Relaxed surfaces of Ti4Co3Pd9 (P-3m1)

Miller indices refer to the conventional cell with roughly a = 5.4 Å, c = 8.8 Å. A slab's termination, or an adsorbate's site, needn't be the most stable one. Unless it was free, the lattice is the bulk crystal's, which may come from another functional.

A (0001) slab (6 Co, 18 Pd and 8 Ti atoms, net moment 6.6 μB), relaxed in r2SCAN with the first 15 atoms held:
32
Lattice="5.4288 0 0 -2.7144 4.7015 0 0 0 30.1266" pbc="T T F"
Pd 1.371 0.792 11.648
Pd 4.058 0.792 11.648
Pd 2.714 3.118 11.648
Ti 0 0 13.925
Pd 2.714 0 13.925
Pd -1.357 2.351 13.925
Pd 1.357 2.351 13.925
Pd 0 1.583 16.202
Pd -1.343 3.91 16.202
Pd 1.343 3.91 16.202
Ti 2.714 1.567 16.268
Ti 0 0 18.351
Co 2.714 0 18.351
Co -1.357 2.351 18.351
Co 1.357 2.351 18.351
Pd 0 1.564 7.382
Pd -1.36 3.92 7.382
Pd 1.36 3.92 7.382
Ti 2.714 1.567 7.568
Ti 0 0 9.476
Co -1.344 2.358 9.512
Co 1.344 2.358 9.512
Co 0 4.687 9.512
Ti 0 3.134 11.604
Pd 1.376 0.794 20.479
Pd 4.053 0.794 20.479
Pd 2.714 3.113 20.479
Ti 0 3.134 20.642
Ti 0 0 22.568
Pd -1.34 2.361 22.795
Pd 1.34 2.361 22.795
Pd 0 4.681 22.795

A (10-10) slab (9 Co, 27 Pd and 12 Ti atoms, net moment 10 μB), relaxed in r2SCAN with the first 16 atoms held:
48
Lattice="5.4288 0 0 0 8.8517 0 0 0 28.0291" pbc="T T F"
Ti 0 2.082 12.052
Pd 2.714 2.149 12.068
Co 1.357 0 12.835
Co 4.072 0 12.835
Pd 1.357 4.426 12.835
Pd 4.072 4.426 12.835
Pd 0 6.703 13.602
Ti 2.714 6.769 13.619
Pd 1.371 2.149 14.394
Pd 4.058 2.149 14.394
Ti 0 0 15.186
Co 2.714 0 15.186
Ti 0 4.426 15.186
Pd 2.714 4.426 15.186
Pd 1.371 6.703 15.978
Pd 4.058 6.703 15.978
Pd 0 1.984 7.401
Ti 2.714 1.942 7.546
Pd 1.372 4.375 8.064
Pd 4.056 4.375 8.064
Co 1.334 8.771 8.379
Co 4.095 8.771 8.379
Pd 2.714 6.654 8.753
Ti 0 6.633 8.927
Pd 1.338 2.155 9.726
Pd 4.091 2.155 9.726
Ti 2.714 4.462 10.318
Pd 0 4.427 10.466
Ti 2.714 8.834 10.5
Co 0 8.838 10.564
Pd 1.347 6.685 11.254
Pd 4.082 6.685 11.254
Pd 0 2.162 16.782
Ti 2.714 2.11 16.903
Co 1.37 0.025 17.464
Co 4.059 0.025 17.464
Pd 1.353 4.438 17.558
Pd 4.076 4.438 17.558
Pd 2.714 6.73 18.261
Ti 0 6.711 18.413
Pd 1.351 2.209 19.187
Pd 4.078 2.209 19.187
Co 0 0.006 19.576
Ti 2.714 0.042 19.621
Ti 2.714 4.594 19.78
Pd 0 4.526 19.988
Pd 1.336 6.846 20.666
Pd 4.093 6.846 20.666

A (10-11) slab (9 Co, 27 Pd and 12 Ti atoms, net moment 9.2 μB), relaxed in r2SCAN with the first 16 atoms held:
48
Lattice="5.4288 0 0 2.7144 10.0228 0 0 0 25.7197" pbc="T T F"
Pd 1.343 3.343 11.502
Pd 4.086 3.343 11.502
Pd 1.357 0.601 11.811
Pd 4.072 0.601 11.811
Ti 2.714 5.612 11.811
Co 5.429 5.612 11.811
Pd 4.086 7.881 12.12
Pd 6.772 7.881 12.12
Ti 2.714 2.303 13.602
Pd 5.429 2.251 13.557
Co 1.357 4.509 13.887
Co 4.072 4.509 13.887
Ti 2.714 9.521 13.887
Pd 5.429 9.521 13.887
Ti 5.429 6.716 14.172
Pd 2.714 6.767 14.218
Pd 4.08 5.624 7.367
Pd 6.777 5.624 7.367
Pd 1.357 2.81 7.669
Pd 4.072 2.81 7.669
Ti 5.429 7.77 7.898
Pd 4.04 10.022 7.933
Pd 6.818 10.022 7.933
Co 2.714 7.724 7.954
Ti 5.429 4.433 9.311
Pd 2.714 4.467 9.395
Ti 2.714 1.722 9.614
Pd 5.429 1.69 9.707
Co 4.091 6.66 9.792
Co 6.767 6.66 9.792
Ti 2.714 8.991 9.986
Pd 5.429 8.967 10.089
Pd 1.375 1.121 15.643
Pd 4.054 1.121 15.643
Co 2.714 3.426 15.916
Ti 5.429 3.402 16.001
Pd 4.067 8.423 16.017
Pd 6.791 8.423 16.017
Pd 4.055 5.695 16.293
Pd 6.802 5.695 16.293
Ti 5.429 0.1 17.692
Pd 2.714 0.011 17.769
Co 1.346 2.354 17.912
Co 4.082 2.354 17.912
Ti 5.429 7.281 17.943
Pd 2.714 7.273 18.124
Ti 2.714 4.421 18.191
Pd 5.429 4.56 18.404

A (01-11) slab (9 Co, 27 Pd and 12 Ti atoms, net moment 9 μB), relaxed in r2SCAN with the first 16 atoms held:
48
Lattice="5.4288 0 0 -2.7144 10.0228 0 0 0 25.8565" pbc="T T F"
Pd 0 9.587 11.519
Ti 2.714 9.654 11.502
Co 0 2.205 11.909
Ti 2.714 2.205 11.909
Pd -1.357 7.217 11.909
Pd 1.357 7.217 11.909
Ti 0 4.78 12.317
Pd 2.714 4.846 12.3
Pd 1.343 0.679 13.617
Pd 4.086 0.679 13.617
Co 1.357 3.308 13.986
Co 4.072 3.308 13.986
Ti 0 8.319 13.986
Pd 2.714 8.319 13.986
Pd -1.371 5.937 14.354
Pd 1.371 5.937 14.354
Pd 2.714 7.36 7.35
Ti 0 7.291 7.539
Pd 1.373 4.983 7.66
Pd 4.055 4.983 7.66
Ti 0 0.071 7.947
Co 2.714 0.185 8.081
Pd 0 2.582 8.135
Ti 2.714 2.553 8.222
Pd -1.347 8.48 9.458
Pd 1.347 8.48 9.458
Ti 2.714 6.049 9.656
Pd 0 6.098 9.817
Co 1.337 1.124 9.895
Co 4.092 1.124 9.895
Pd 1.343 3.74 10.195
Pd 4.086 3.74 10.195
Pd 0 1.765 15.675
Ti 2.714 1.86 15.813
Ti 0 4.38 16.04
Co 2.714 4.374 16.003
Pd -1.344 9.444 16.059
Pd 1.344 9.444 16.059
Pd 0 7.04 16.456
Ti 2.714 7.097 16.506
Pd 1.379 2.898 17.822
Pd 4.049 2.898 17.822
Co 1.501 5.453 17.907
Co 3.928 5.453 17.907
Ti 0 0.467 18.01
Pd 2.714 0.541 18.178
Pd -1.376 8.161 18.485
Pd 1.376 8.161 18.485
